Relaxed crystal structures

ThNiBN (P4/nmm), relaxed in r2SCAN:
{"group": "P4/nmm", "origin": 2, "cell": {"a": 3.648, "c": 7.584}, "sites": [["Th", "2c", 0.25, 0.25, 0.3172], ["Ni", "2a", 0.75, 0.25, 0], ["B", "2c", 0.25, 0.25, 0.8466], ["N", "2c", 0.25, 0.25, 0.6466]]}

Fe7NiN2 (Fm-3m), relaxed in r2SCAN:
{"group": "Fm-3m", "cell": {"a": 7.555}, "sites": [["Ni", "4a", 0, 0, 0], ["Fe", "4b", 0.5, 0.5, 0.5], ["Fe", "24d", 0, 0.25, 0.25], ["N", "8c", 0.25, 0.25, 0.25]]}

Fe2NiN (C2221), relaxed in r2SCAN:
{"group": "C222_1", "cell": {"a": 4.769, "b": 7.832, "c": 4.41}, "sites": [["Ni", "4a", 0.3468, 0, 0], ["Fe", "8c", 0.8432, 0.1554, -0.0253], ["N", "4b", 0, 0.3217, 0.25]]}

MnFe6NiN2 (Fm-3m), relaxed in r2SCAN:
{"group": "Fm-3m", "cell": {"a": 7.588}, "sites": [["Ni", "4a", 0, 0, 0], ["Mn", "4b", 0.5, 0.5, 0.5], ["Fe", "24d", 0, 0.25, 0.25], ["N", "8c", 0.25, 0.25, 0.25]]}

Fe7NiN2 (P4mm), relaxed in r2SCAN:
{"group": "P4mm", "cell": {"a": 3.801, "c": 7.381}, "sites": [["N", "1a", 0, 0, 0], ["N", "1b", 0.5, 0.5, 0.4907], ["Fe", "2c", 0.5, 0, 0.0025], ["Fe", "2c", 0.5, 0, 0.4927], ["Ni", "1a", 0, 0, 0.2584], ["Fe", "1a", 0, 0, 0.7284], ["Fe", "1b", 0.5, 0.5, 0.223], ["Fe", "1b", 0.5, 0.5, 0.7626]]}

Fe7NiN2 (Amm2), relaxed in r2SCAN:
{"group": "Amm2", "cell": {"a": 5.431, "b": 5.446, "c": 7.178}, "sites": [["N", "2a", 0, 0, 0.0112], ["N", "2b", 0.5, 0, 0.5], ["Fe", "8f", 0.2494, 0.2497, 0.0059], ["Ni", "2a", 0, 0, 0.272], ["Fe", "2a", 0, 0, 0.7361], ["Fe", "2b", 0.5, 0, 0.7728], ["Fe", "2b", 0.5, 0, 0.2291]]}

Fe7NiN2 (C2/m), relaxed in r2SCAN:
{"group": "C2/m", "cell": {"a": 8.371, "b": 3.739, "c": 7.645, "beta": 116.38}, "sites": [["N", "2a", 0, 0, 0], ["N", "2c", 0, 0, 0.5], ["Ni", "2b", 0, 0.5, 0], ["Fe", "2d", 0, 0.5, 0.5], ["Fe", "4i", 0.0004, 0, 0.2469], ["Fe", "4i", 0.2589, 0, 0.1311], ["Fe", "4i", 0.2643, 0, 0.6348]]}
